Relaxed surfaces of BaTaO2N (Cmcm)

Miller indices refer to the conventional cell with roughly a = 4.1 Å, b = 17.8 Å, c = 4.2 Å. A slab's termination, or an adsorbate's site, needn't be the most stable one. Unless it was free, the lattice is the bulk crystal's, which may come from another functional.

A (010) slab (4 Ba, 4 N, 8 O and 4 Ta atoms), relaxed in r2SCAN+rVV10:
20
Lattice="3.9923 0 0 0 4.1356 0 0 0 31.0371" pbc="T T F"
O 0 1.034 7.927
Ba 1.996 3.102 8.011
O 1.996 1.034 9.731
Ta 0 1.034 9.927
N 0 3.102 10.086
N 0 1.034 12.011
Ta 0 3.102 12.165
O 1.996 3.102 12.369
Ba 1.996 1.034 14.107
O 0 3.102 14.198
O 1.996 1.034 16.839
Ba 0 3.102 16.93
O 0 1.034 18.669
Ta 1.996 1.034 18.872
N 1.996 3.102 19.027
N 1.996 1.034 20.952
Ta 1.996 3.102 21.11
O 0 3.102 21.306
Ba 0 1.034 23.026
O 1.996 3.102 23.11

A (010) slab (6 Ba, 6 N, 12 O and 6 Ta atoms), relaxed in r2SCAN+rVV10 with the first 10 atoms held:
30
Lattice="3.9923 0 0 0 4.1356 0 0 0 39.9747" pbc="T T F"
O 1.996 1.034 16.838
Ba 0 3.102 16.927
O 0 1.034 18.663
Ta 1.996 1.034 18.875
N 1.996 3.102 19.034
N 1.996 1.034 20.941
Ta 1.996 3.102 21.1
O 0 3.102 21.312
Ba 0 1.034 23.047
O 1.996 3.102 23.137
O 0 1.034 7.927
Ba 1.996 3.102 8.011
O 1.996 1.034 9.731
Ta 0 1.034 9.927
N 0 3.102 10.086
N 0 1.034 12.011
Ta 0 3.102 12.165
O 1.996 3.102 12.369
Ba 1.996 1.034 14.107
O 0 3.102 14.198
O 0 1.034 25.777
Ba 1.996 3.102 25.868
O 1.996 1.034 27.606
Ta 0 1.034 27.809
N 0 3.102 27.964
N 0 1.034 29.889
Ta 0 3.102 30.047
O 1.996 3.102 30.244
Ba 1.996 1.034 31.963
O 0 3.102 32.048
